Relaxed structures from a DFT study of the ligand transfer F* + SnCl4 → Cl* + SnFCl3, which hands Cl to a top Al atom (originally bonded to 5 F) on α-AlF3(01-12) at its fivefold site

They can include metastable forms and reference structures, such as a clean host or a free molecule. Learned potentials proposed many of the starting structures, and made any amorphous part.

A slab (Al48Cl4F144Sn), relaxed in r2SCAN+rVV10 with the first 56 atoms held:
197
Lattice="13.872 0 0 0.5614 13.8607 0 0 0 27.5" pbc="T T F"
F 6.68 0.451 6
F 13.616 0.451 6.001
F 3.353 3.916 6
F 10.285 3.914 6.001
F 6.958 7.379 6.001
F 13.898 7.383 6
F 3.633 10.847 6
F 10.57 10.849 6
F 1.965 0.369 7.363
F 8.901 0.369 7.363
F 3.991 1.794 7.396
F 10.927 1.794 7.397
F 5.574 3.834 7.363
F 12.509 3.834 7.362
F 0.663 5.26 7.395
F 7.6 5.259 7.396
F 2.246 7.3 7.363
F 9.181 7.299 7.362
F 4.272 8.725 7.396
F 11.207 8.725 7.395
F 5.854 10.765 7.363
F 12.791 10.765 7.363
F 0.944 12.19 7.396
F 7.88 12.19 7.396
Al 0.153 0.141 7.579
Al 7.089 0.141 7.579
Al 3.762 3.606 7.579
Al 10.697 3.606 7.58
Al 0.434 7.072 7.579
Al 7.37 7.071 7.579
Al 4.042 10.536 7.579
Al 10.978 10.537 7.579
Al 3.605 0.18 7.966
Al 10.541 0.18 7.967
Al 0.277 3.646 7.966
Al 7.214 3.645 7.967
Al 3.886 7.111 7.966
Al 10.822 7.111 7.965
Al 0.559 10.576 7.966
Al 7.494 10.576 7.966
F 6.93 1.913 8.076
F 13.866 1.913 8.076
F 2.002 3.298 8.083
F 8.938 3.297 8.086
F 3.603 5.378 8.076
F 10.539 5.378 8.075
F 5.611 6.763 8.085
F 12.546 6.763 8.082
F 7.211 8.843 8.075
F 14.147 8.843 8.077
F 2.283 10.227 8.084
F 9.219 10.228 8.083
F 3.883 12.308 8.076
F 10.819 12.308 8.077
F 5.891 13.693 8.084
F 12.827 13.693 8.084
F 4.142 3.336 9.418
F 0.812 6.804 9.419
F 7.746 6.807 9.424
F 4.423 10.27 9.425
F 11.355 10.267 9.422
F 1.073 13.741 9.444
F 8.014 13.736 9.42
F 11.058 3.355 9.451
F 3.32 0.6 9.62
F 10.25 0.616 9.609
F 6.912 4.074 9.615
F 13.83 4.064 9.61
F 3.57 7.535 9.614
F 10.508 7.521 9.618
F 7.184 11.002 9.615
F 14.122 10.993 9.618
F 5.469 0.611 10.925
F 0.675 2.005 10.895
F 7.603 2.017 10.881
F 2.13 4.061 10.855
F 9.068 4.069 10.929
F 4.272 5.479 10.879
F 11.206 5.474 10.933
F 5.733 7.531 10.875
F 12.669 7.528 10.873
F 0.95 8.939 10.883
F 7.884 8.949 10.877
F 2.417 10.987 10.881
F 9.349 10.997 10.886
F 4.586 12.406 10.892
F 11.501 12.406 10.872
F 12.399 0.586 10.976
Al 7.212 0.276 11.141
Al 3.875 3.737 11.134
Al 0.548 7.201 11.136
Al 7.484 7.21 11.141
Al 4.167 10.67 11.144
Al 11.102 10.669 11.14
Al 0.295 0.264 11.187
Al 10.818 3.735 11.202
Al 10.667 0.274 11.33
Al 0.416 3.739 11.335
Al 4.02 7.208 11.349
Al 7.633 10.676 11.349
Al 3.754 0.274 11.365
Al 7.347 3.75 11.35
Al 10.955 7.208 11.356
Al 0.703 10.666 11.355
F 3.488 2.038 11.617
F 10.414 2.024 11.62
F 5.591 3.418 11.598
F 12.545 3.4 11.61
F 7.09 5.515 11.613
F 14.033 5.506 11.597
F 2.267 6.882 11.61
F 9.198 6.894 11.617
F 3.775 8.971 11.617
F 10.706 8.976 11.611
F 5.883 10.342 11.615
F 12.817 10.342 11.612
F 7.374 12.438 11.619
F 14.325 12.418 11.626
F 2.583 13.776 11.59
F 9.479 13.788 11.554
F 0.111 0.682 12.926
F 7.01 0.738 12.905
F 3.572 4.197 12.87
F 7.168 7.683 12.876
F 14.109 7.656 12.874
F 3.86 11.135 12.883
F 10.805 11.14 12.884
F 0.835 3.515 13.041
F 10.558 4.128 12.959
F 4.136 0.015 13.093
F 7.701 3.479 13.066
F 4.411 6.929 13.068
F 11.348 6.961 13.07
F 1.095 10.381 13.074
F 8.024 10.393 13.067
F 11.435 13.829 13.07
F 11.17 2.075 14.433
F 5.71 4.13 14.408
F 12.668 4.139 14.392
F 7.864 5.625 14.42
F 2.393 7.567 14.401
F 9.321 7.601 14.408
F 4.561 9.068 14.402
F 11.503 9.069 14.416
F 6.015 11.034 14.425
F 12.955 11.033 14.418
F 1.303 12.493 14.448
F 8.194 12.539 14.361
F 2.154 0.666 14.506
F 4.298 2.14 14.452
Al 3.975 3.875 14.522
F 0.947 5.61 14.451
Al 0.647 7.342 14.524
Al 7.582 7.36 14.525
Al 4.27 10.803 14.53
Al 11.216 10.794 14.528
Al 7.317 0.403 14.572
Al 0.421 0.374 14.66
Al 10.94 3.845 14.683
F 9.067 0.611 14.826
F 13.147 13.813 14.803
Al 10.862 0.337 14.863
Al 3.901 0.392 14.949
Al 0.547 3.859 14.86
Al 7.466 3.874 14.896
Al 4.153 7.324 14.905
Al 11.086 7.325 14.904
Al 0.855 10.776 14.916
Al 7.785 10.798 14.896
F 0.13 2.097 14.977
F 9.232 3.527 15.043
F 5.701 0.043 15.109
F 7.131 2.066 15.109
F 2.347 3.522 15.065
F 3.831 5.522 15.128
F 10.73 5.559 15.088
F 5.955 7.027 15.101
F 12.892 7.009 15.1
F 0.522 8.98 15.128
F 7.453 9.006 15.145
F 2.654 10.449 15.116
F 9.582 10.473 15.084
F 4.138 12.445 15.147
F 11.074 12.431 15.192
F 3.684 0.789 16.548
F 0.319 4.159 16.487
F 7.188 4.267 16.489
F 3.855 7.748 16.484
F 10.798 7.749 16.488
F 0.531 11.143 16.506
F 7.529 11.272 16.47
F 11.059 0.704 16.567
Cl 0.341 0.276 17.139
Cl 11.305 3.564 17.113
Sn 12.432 1.644 18.044
Cl 13.788 2.865 19.449
Cl 11.159 0.428 19.506

A slab (Al48Cl4F144Sn), relaxed in r2SCAN+rVV10 with the first 56 atoms held:
197
Lattice="13.872 0 0 0.5614 13.8607 0 0 0 27.5" pbc="T T F"
F 6.68 0.451 6
F 13.616 0.451 6.001
F 3.353 3.916 6
F 10.285 3.914 6.001
F 6.958 7.379 6.001
F 13.898 7.383 6
F 3.633 10.847 6
F 10.57 10.849 6
F 1.965 0.369 7.363
F 8.901 0.369 7.363
F 3.991 1.794 7.396
F 10.927 1.794 7.397
F 5.574 3.834 7.363
F 12.509 3.834 7.362
F 0.663 5.26 7.395
F 7.6 5.259 7.396
F 2.246 7.3 7.363
F 9.181 7.299 7.362
F 4.272 8.725 7.396
F 11.207 8.725 7.395
F 5.854 10.765 7.363
F 12.791 10.765 7.363
F 0.944 12.19 7.396
F 7.88 12.19 7.396
Al 0.153 0.141 7.579
Al 7.089 0.141 7.579
Al 3.762 3.606 7.579
Al 10.697 3.606 7.58
Al 0.434 7.072 7.579
Al 7.37 7.071 7.579
Al 4.042 10.536 7.579
Al 10.978 10.537 7.579
Al 3.605 0.18 7.966
Al 10.541 0.18 7.967
Al 0.277 3.646 7.966
Al 7.214 3.645 7.967
Al 3.886 7.111 7.966
Al 10.822 7.111 7.965
Al 0.559 10.576 7.966
Al 7.494 10.576 7.966
F 6.93 1.913 8.076
F 13.866 1.913 8.076
F 2.002 3.298 8.083
F 8.938 3.297 8.086
F 3.603 5.378 8.076
F 10.539 5.378 8.075
F 5.611 6.763 8.085
F 12.546 6.763 8.082
F 7.211 8.843 8.075
F 14.147 8.843 8.077
F 2.283 10.227 8.084
F 9.219 10.228 8.083
F 3.883 12.308 8.076
F 10.819 12.308 8.077
F 5.891 13.693 8.084
F 12.827 13.693 8.084
F 4.149 3.334 9.417
F 7.746 6.807 9.421
F 4.419 10.27 9.424
F 11.356 10.273 9.42
F 1.095 13.723 9.416
F 8.028 13.737 9.425
F 11.063 3.355 9.452
F 0.798 6.816 9.453
F 3.293 0.605 9.615
F 10.228 0.602 9.616
F 6.92 4.069 9.62
F 13.827 4.083 9.602
F 3.573 7.533 9.615
F 10.517 7.532 9.612
F 7.175 11.003 9.613
F 14.117 10.984 9.619
F 0.677 2.005 10.842
F 5.457 0.6 10.88
F 12.395 0.594 10.874
F 7.609 2.019 10.887
F 2.138 4.057 10.85
F 9.078 4.072 10.939
F 4.287 5.478 10.878
F 11.212 5.478 10.923
F 5.733 7.531 10.87
F 12.681 7.528 10.92
F 0.942 8.936 10.935
F 7.877 8.953 10.88
F 2.406 10.988 10.876
F 9.338 11.003 10.87
F 4.552 12.412 10.884
F 11.493 12.414 10.877
Al 0.273 0.271 11.127
Al 7.212 0.28 11.142
Al 3.889 3.742 11.13
Al 7.482 7.211 11.136
Al 4.156 10.67 11.141
Al 11.091 10.679 11.135
Al 10.829 3.738 11.203
Al 0.556 7.195 11.205
Al 3.744 0.28 11.349
Al 0.423 3.734 11.303
Al 10.954 7.218 11.338
Al 7.628 10.68 11.349
Al 10.68 0.279 11.354
Al 7.359 3.75 11.36
Al 4.024 7.208 11.352
Al 0.691 10.67 11.356
F 3.495 2.045 11.613
F 10.431 2.03 11.624
F 5.602 3.419 11.61
F 12.561 3.393 11.604
F 7.094 5.513 11.615
F 14.047 5.478 11.626
F 2.285 6.864 11.614
F 9.196 6.896 11.599
F 3.774 8.971 11.617
F 10.695 8.986 11.594
F 5.874 10.355 11.613
F 12.806 10.359 11.616
F 7.377 12.443 11.615
F 14.319 12.438 11.608
F 2.551 13.818 11.61
F 9.487 13.811 11.615
F 6.903 0.746 12.879
F 13.841 0.746 12.865
F 3.572 4.208 12.868
F 7.157 7.68 12.869
F 3.849 11.137 12.879
F 10.772 11.153 12.868
F 0.853 3.41 13.011
F 10.596 4.134 12.962
F 11.327 6.986 13.04
F 0.306 7.59 12.967
F 4.132 0.009 13.07
F 11.073 0.004 13.075
F 7.733 3.48 13.079
F 4.413 6.935 13.074
F 1.089 10.42 13.068
F 8.013 10.408 13.071
F 2.119 0.641 14.416
F 9.057 0.647 14.434
F 4.288 2.145 14.402
F 11.243 2.129 14.439
F 5.74 4.118 14.406
F 12.729 4.13 14.424
F 0.953 5.542 14.405
F 7.888 5.631 14.428
F 9.305 7.641 14.363
F 4.542 9.075 14.422
F 11.487 9.104 14.395
F 5.998 11.037 14.424
F 12.934 11.072 14.397
F 1.236 12.534 14.395
F 8.155 12.547 14.408
Al 0.378 0.395 14.506
Al 7.314 0.424 14.528
Al 4.01 3.881 14.508
Al 7.576 7.363 14.515
F 2.408 7.554 14.453
Al 4.254 10.811 14.528
Al 11.194 10.835 14.514
Al 10.965 3.873 14.697
Al 0.667 7.303 14.701
Al 0.602 3.811 14.765
Al 11.057 7.363 14.838
Al 3.889 0.397 14.907
Al 10.826 0.407 14.919
Al 7.505 3.872 14.913
Al 4.159 7.326 14.92
Al 0.821 10.791 14.898
Al 7.766 10.801 14.912
F 10.711 5.594 15.008
F 12.827 6.966 15.027
F 5.684 0.088 15.099
F 12.635 0.081 15.104
F 0.251 2.06 15.1
F 7.169 2.066 15.133
F 2.37 3.524 15.067
F 9.273 3.535 15.094
F 3.851 5.511 15.14
F 5.957 7.017 15.092
F 0.474 9.022 15.086
F 7.438 9.004 15.138
F 2.628 10.484 15.103
F 9.568 10.496 15.092
F 4.128 12.462 15.132
F 11.062 12.47 15.136
F 10.797 7.743 16.441
F 3.588 0.837 16.483
F 10.54 0.796 16.512
F 0.399 4.148 16.473
F 7.189 4.286 16.494
F 3.91 7.736 16.514
F 0.535 11.226 16.478
F 7.484 11.228 16.493
Cl 11.472 3.775 17.138
Cl 0.93 6.912 17.13
Sn 13.251 5.224 17.988
Cl 11.9 6.663 19.154
Cl 0.536 3.997 19.527

A slab (Al48ClF143), relaxed in r2SCAN+rVV10 with the first 56 atoms held:
192
Lattice="13.872 0 0 0.5614 13.8607 0 0 0 27.5" pbc="T T F"
F 6.68 0.451 6
F 13.616 0.451 6.001
F 3.353 3.916 6
F 10.285 3.914 6.001
F 6.958 7.379 6.001
F 13.898 7.383 6
F 3.633 10.847 6
F 10.57 10.849 6
F 1.965 0.369 7.363
F 8.901 0.369 7.363
F 3.991 1.794 7.396
F 10.927 1.794 7.397
F 5.574 3.834 7.363
F 12.509 3.834 7.362
F 0.663 5.26 7.395
F 7.6 5.259 7.396
F 2.246 7.3 7.363
F 9.181 7.299 7.362
F 4.272 8.725 7.396
F 11.207 8.725 7.395
F 5.854 10.765 7.363
F 12.791 10.765 7.363
F 0.944 12.19 7.396
F 7.88 12.19 7.396
Al 0.153 0.141 7.579
Al 7.089 0.141 7.579
Al 3.762 3.606 7.579
Al 10.697 3.606 7.58
Al 0.434 7.072 7.579
Al 7.37 7.071 7.579
Al 4.042 10.536 7.579
Al 10.978 10.537 7.579
Al 3.605 0.18 7.966
Al 10.541 0.18 7.967
Al 0.277 3.646 7.966
Al 7.214 3.645 7.967
Al 3.886 7.111 7.966
Al 10.822 7.111 7.965
Al 0.559 10.576 7.966
Al 7.494 10.576 7.966
F 6.93 1.913 8.076
F 13.866 1.913 8.076
F 2.002 3.298 8.083
F 8.938 3.297 8.086
F 3.603 5.378 8.076
F 10.539 5.378 8.075
F 5.611 6.763 8.085
F 12.546 6.763 8.082
F 7.211 8.843 8.075
F 14.147 8.843 8.077
F 2.283 10.227 8.084
F 9.219 10.228 8.083
F 3.883 12.308 8.076
F 10.819 12.308 8.077
F 5.891 13.693 8.084
F 12.827 13.693 8.084
F 4.139 3.339 9.425
F 11.076 3.34 9.423
F 0.811 6.804 9.424
F 7.749 6.805 9.423
F 4.421 10.27 9.423
F 11.356 10.27 9.424
F 1.093 13.734 9.422
F 8.028 13.735 9.425
F 3.295 0.603 9.616
F 10.229 0.602 9.616
F 6.901 4.068 9.616
F 13.84 4.068 9.615
F 3.576 7.532 9.617
F 10.514 7.533 9.616
F 7.183 10.999 9.615
F 14.12 10.997 9.616
F 5.458 0.597 10.883
F 12.394 0.594 10.878
F 0.668 2.013 10.88
F 7.604 2.015 10.884
F 2.132 4.062 10.88
F 9.066 4.061 10.878
F 4.279 5.479 10.886
F 11.214 5.48 10.884
F 5.739 7.527 10.881
F 12.676 7.527 10.885
F 0.95 8.944 10.884
F 7.886 8.946 10.881
F 2.412 10.991 10.879
F 9.347 10.993 10.88
F 4.558 12.41 10.884
F 11.494 12.41 10.884
Al 0.274 0.274 11.139
Al 7.21 0.276 11.144
Al 3.883 3.74 11.144
Al 10.818 3.741 11.141
Al 0.556 7.204 11.143
Al 7.492 7.206 11.141
Al 4.163 10.67 11.141
Al 11.099 10.671 11.142
Al 3.745 0.278 11.354
Al 10.68 0.279 11.353
Al 0.418 3.742 11.352
Al 7.353 3.744 11.352
Al 4.027 7.208 11.354
Al 10.962 7.209 11.353
Al 0.698 10.672 11.353
Al 7.634 10.674 11.352
F 3.495 2.041 11.617
F 10.431 2.042 11.614
F 5.6 3.419 11.613
F 12.536 3.419 11.608
F 7.104 5.508 11.614
F 14.04 5.506 11.615
F 2.274 6.883 11.611
F 9.208 6.885 11.61
F 3.776 8.971 11.615
F 10.711 8.972 11.614
F 5.881 10.349 11.611
F 12.816 10.349 11.611
F 7.384 12.437 11.615
F 14.321 12.436 11.614
F 2.552 13.815 11.61
F 9.489 13.815 11.613
F 6.904 0.738 12.882
F 13.837 0.737 12.874
F 3.579 4.202 12.884
F 10.507 4.202 12.878
F 7.187 7.674 12.876
F 14.132 7.668 12.881
F 3.857 11.136 12.877
F 10.795 11.135 12.878
F 4.137 0.009 13.073
F 11.069 0.01 13.072
F 0.818 3.466 13.067
F 7.741 3.468 13.07
F 4.41 6.93 13.073
F 11.35 6.935 13.071
F 1.087 10.399 13.071
F 8.025 10.403 13.07
F 2.116 0.624 14.408
F 9.054 0.629 14.423
F 4.255 2.142 14.433
F 11.206 2.142 14.423
F 5.727 4.09 14.427
F 12.67 4.094 14.361
F 0.936 5.597 14.399
F 7.879 5.605 14.391
F 2.403 7.546 14.447
F 9.34 7.558 14.424
F 4.548 9.066 14.393
F 11.483 9.07 14.41
F 6.01 11.02 14.419
F 12.947 11.022 14.424
F 1.218 12.531 14.41
F 8.149 12.539 14.413
Al 0.375 0.406 14.522
Al 7.311 0.416 14.534
Al 3.983 3.88 14.536
Al 10.925 3.878 14.527
Al 0.659 7.339 14.534
Al 7.598 7.342 14.525
Al 4.268 10.802 14.525
Al 11.204 10.806 14.528
Al 3.878 0.389 14.918
Al 10.819 0.394 14.918
Al 0.543 3.862 14.914
Al 7.497 3.865 14.913
Al 4.174 7.325 14.92
Al 11.104 7.325 14.917
Al 0.84 10.786 14.916
Al 7.774 10.79 14.914
F 5.681 0.099 15.108
F 12.621 0.09 15.098
F 0.25 2.061 15.113
F 7.189 2.064 15.138
F 2.345 3.564 15.101
F 9.296 3.556 15.095
F 3.864 5.524 15.147
F 10.807 5.522 15.132
F 5.971 7.012 15.09
F 12.902 7.023 15.088
F 0.534 8.987 15.13
F 7.469 8.988 15.13
F 2.64 10.478 15.094
F 9.574 10.486 15.095
F 4.142 12.448 15.128
F 11.077 12.453 15.128
F 3.563 0.794 16.498
F 10.529 0.811 16.499
F 7.217 4.306 16.489
F 10.814 7.745 16.496
F 3.91 7.768 16.498
F 0.557 11.212 16.496
F 7.481 11.209 16.494
Cl 13.993 4.388 16.946
